Relaxed crystal structures

CuZn14InS16 (I-42m), relaxed in r2SCANh:
{"group": "I-42m", "cell": {"a": 10.819, "c": 10.829}, "sites": [["In", "2a", 0, 0, 0], ["Cu", "2b", 0, 0, 0.5], ["Zn", "4c", 0, 0.5, 0], ["Zn", "8i", 0.2561, 0.2561, -0.0004], ["Zn", "16j", 0.252, -0.005, 0.2555], ["S", "8i", 0.1311, 0.1311, 0.1312], ["S", "8i", 0.1227, 0.1227, 0.6243], ["S", "16j", 0.625, 0.1246, 0.1241]]}

TlCuZn14S16 (I-42m), relaxed in r2SCANh:
{"group": "I-42m", "cell": {"a": 10.834, "c": 10.847}, "sites": [["Tl", "2a", 0, 0, 0], ["Cu", "2b", 0, 0, 0.5], ["Zn", "4c", 0, 0.5, 0], ["Zn", "8i", 0.2569, 0.2569, -0.0005], ["Zn", "16j", 0.2526, -0.005, 0.256], ["S", "8i", 0.1343, 0.1343, 0.1341], ["S", "8i", 0.1223, 0.1223, 0.6246], ["S", "16j", 0.6252, 0.1243, 0.1238]]}

TlCuZn12S14 (R3), relaxed in r2SCANh:
{"group": "R3", "cell": {"a": 10.145, "c": 18.792}, "sites": [["Tl", "3a", 0, 0, -0.0001], ["Cu", "3a", 0, 0, 0.4989], ["Zn", "9b", 0.4392, 0.1454, 0.0008], ["Zn", "9b", 0.5649, 0.8535, 0.0021], ["Zn", "9b", 0.4187, 0.1382, 0.5008], ["Zn", "9b", 0.5764, 0.8622, 0.4949], ["S", "3a", 0, 0, 0.134], ["S", "3a", 0, 0, 0.6225], ["S", "9b", 0.2556, 0.2035, 0.9546], ["S", "9b", 0.2355, 0.1873, 0.4576], ["S", "9b", 0.4289, 0.1422, 0.1251], ["S", "9b", 0.4283, 0.1408, 0.6252]]}

Zn15SnS16 (I-43m), relaxed in r2SCANh:
{"group": "I-43m", "cell": {"a": 10.909}, "sites": [["Sn", "2a", 0, 0, 0], ["Zn", "6b", 0, 0.5, 0.5], ["Zn", "24g", 0.2551, 0.2551, -0.0001], ["S", "8c", 0.1436, 0.1436, 0.1436], ["S", "24g", 0.1222, 0.1222, 0.6262]]}

Zn13InAsS13 (R3), relaxed in r2SCANh:
{"group": "R3", "cell": {"a": 10.198, "c": 18.879}, "sites": [["In", "3a", 0, 0, -0.0005], ["Zn", "3a", 0, 0, 0.4989], ["Zn", "9b", 0.4351, 0.142, 0.0009], ["Zn", "9b", 0.5662, 0.8571, -0.001], ["Zn", "9b", 0.4212, 0.1395, 0.502], ["Zn", "9b", 0.572, 0.8578, 0.496], ["S", "3a", 0, 0, 0.1306], ["As", "3a", 0, 0, 0.6234], ["S", "9b", 0.247, 0.1976, 0.9554], ["S", "9b", 0.2399, 0.1922, 0.4555], ["S", "9b", 0.4257, 0.1401, 0.1262], ["S", "9b", 0.4323, 0.1416, 0.6253]]}

Zn14AuInS16 (I-42m), relaxed in r2SCANh:
{"group": "I-42m", "cell": {"a": 10.876, "c": 10.89}, "sites": [["In", "2a", 0, 0, 0], ["Au", "2b", 0, 0, 0.5], ["Zn", "4c", 0, 0.5, 0], ["Zn", "8i", 0.2544, 0.2544, -0.0011], ["Zn", "16j", 0.2544, -0.0042, 0.2528], ["S", "8i", 0.1302, 0.1302, 0.1311], ["S", "8i", 0.1311, 0.1311, 0.6331], ["S", "16j", 0.6236, 0.1251, 0.123]]}

TlCuZn14S16 (P-4m2), relaxed in r2SCANh:
{"group": "P-4m2", "cell": {"a": 7.668, "c": 10.825}, "sites": [["Tl", "1a", 0, 0, 0], ["Cu", "1b", 0.5, 0.5, 0], ["Zn", "2g", 0, 0.5, 0.0107], ["Zn", "1d", 0, 0, 0.5], ["Zn", "1c", 0.5, 0.5, 0.5], ["Zn", "2g", 0, 0.5, 0.4993], ["Zn", "8l", 0.2509, 0.2618, 0.2528], ["S", "4j", 0.267, 0, 0.1348], ["S", "4j", 0.2494, 0, 0.6244], ["S", "4k", 0.2539, 0.5, 0.1236], ["S", "4k", 0.2505, 0.5, 0.623]]}

TlAgZn14S16 (P-4m2), relaxed in r2SCANh:
{"group": "P-4m2", "cell": {"a": 7.711, "c": 10.909}, "sites": [["Tl", "1a", 0, 0, 0], ["Ag", "1b", 0.5, 0.5, 0], ["Zn", "2g", 0, 0.5, 0.01], ["Zn", "1d", 0, 0, 0.5], ["Zn", "1c", 0.5, 0.5, 0.5], ["Zn", "2g", 0, 0.5, 0.4992], ["Zn", "8l", 0.2492, 0.2583, 0.2564], ["S", "4j", 0.2668, 0, 0.1346], ["S", "4j", 0.2477, 0, 0.6214], ["S", "4k", 0.2392, 0.5, 0.1345], ["S", "4k", 0.2501, 0.5, 0.6223]]}

TlAgZn14S16 (Imm2), relaxed in r2SCANh:
{"group": "Imm2", "cell": {"a": 7.709, "b": 15.424, "c": 10.907}, "sites": [["Tl", "2a", 0, 0, 0], ["Ag", "2a", 0, 0, 0.4968], ["Zn", "2b", 0, 0.5, 0.007], ["Zn", "2b", 0, 0.5, 0.4965], ["Zn", "4d", 0, 0.2544, 0.0036], ["Zn", "4d", 0, 0.2472, 0.4985], ["Zn", "8e", 0.2515, 0.131, 0.2539], ["Zn", "8e", 0.2604, 0.1244, 0.7476], ["S", "4c", 0.2656, 0, 0.1356], ["S", "4c", 0.2604, 0, 0.6339], ["S", "8e", 0.2516, 0.2516, 0.1231], ["S", "4d", 0, 0.1342, 0.8672], ["S", "4d", 0, 0.1326, 0.3649], ["S", "4d", 0, 0.3761, 0.8769], ["S", "4d", 0, 0.3743, 0.3805]]}

TlAgZn14S16 (Cm), relaxed in r2SCANh:
{"group": "Im", "cell": {"a": 15.421, "b": 7.712, "c": 10.903, "beta": 89.97}, "sites": [["Tl", "2a", 0.0014, 0, 0.0007], ["Ag", "2a", 0.7514, 0, 0.4949], ["Zn", "2a", 0.2525, 0, 0.0082], ["Zn", "2a", 0.4981, 0, 0.0017], ["Zn", "2a", 0.7473, 0, 0.0034], ["Zn", "2a", 0.9974, 0, 0.4985], ["Zn", "2a", 0.2503, 0, 0.5007], ["Zn", "2a", 0.5027, 0, 0.4925], ["Zn", "4b", 0.1299, 0.2478, 0.2586], ["Zn", "4b", 0.3727, 0.2399, 0.2468], ["Zn", "4b", 0.6233, 0.2438, 0.2422], ["Zn", "4b", 0.8729, 0.2517, 0.2535], ["S", "4b", 0.0026, 0.2681, 0.1335], ["S", "4b", 0.2484, 0.2401, 0.1326], ["S", "4b", 0.4971, 0.2518, 0.1233], ["S", "4b", 0.7511, 0.2503, 0.1243], ["S", "2a", 0.134, 0, 0.8643], ["S", "2a", 0.3739, 0, 0.877], ["S", "2a", 0.6239, 0, 0.8797], ["S", "2a", 0.8672, 0, 0.867], ["S", "2a", 0.1249, 0, 0.3818], ["S", "2a", 0.3753, 0, 0.3793], ["S", "2a", 0.6184, 0, 0.3627], ["S", "2a", 0.8838, 0, 0.3629]]}

TlCuZn12S14 (P1), relaxed in r2SCANh:
{"group": "P1", "cell": {"a": 8.576, "b": 8.575, "c": 8.575, "alpha": 72.49, "beta": 72.51, "gamma": 72.48}, "sites": [["Tl", "1a", 0.0032, 0.0026, 0.0042], ["Cu", "1a", 0.3642, 0.2171, 0.926], ["Zn", "1a", 0.0737, 0.6339, 0.7794], ["Zn", "1a", 0.1493, 0.2921, 0.5668], ["Zn", "1a", 0.2162, 0.9269, 0.3616], ["Zn", "1a", 0.2936, 0.5627, 0.1452], ["Zn", "1a", 0.4393, 0.8597, 0.711], ["Zn", "1a", 0.4955, 0.4986, 0.5021], ["Zn", "1a", 0.5643, 0.1505, 0.2868], ["Zn", "1a", 0.6374, 0.7836, 0.0651], ["Zn", "1a", 0.7072, 0.434, 0.8617], ["Zn", "1a", 0.7783, 0.0681, 0.6416], ["Zn", "1a", 0.8582, 0.7093, 0.4358], ["Zn", "1a", 0.926, 0.3607, 0.217], ["S", "1a", 0.1388, 0.1365, 0.132], ["S", "1a", 0.2105, 0.7522, 0.9032], ["S", "1a", 0.2705, 0.4063, 0.6978], ["S", "1a", 0.3383, 0.054, 0.4853], ["S", "1a", 0.4092, 0.6968, 0.2682], ["S", "1a", 0.4845, 0.3369, 0.0529], ["S", "1a", 0.5522, 0.9842, 0.8404], ["S", "1a", 0.6247, 0.623, 0.6244], ["S", "1a", 0.6957, 0.2688, 0.41], ["S", "1a", 0.7505, 0.9036, 0.2103], ["S", "1a", 0.8414, 0.5532, 0.9817], ["S", "1a", 0.9049, 0.2095, 0.7518], ["S", "1a", 0.9821, 0.8397, 0.5537], ["S", "1a", 0.0545, 0.4853, 0.3367]]}
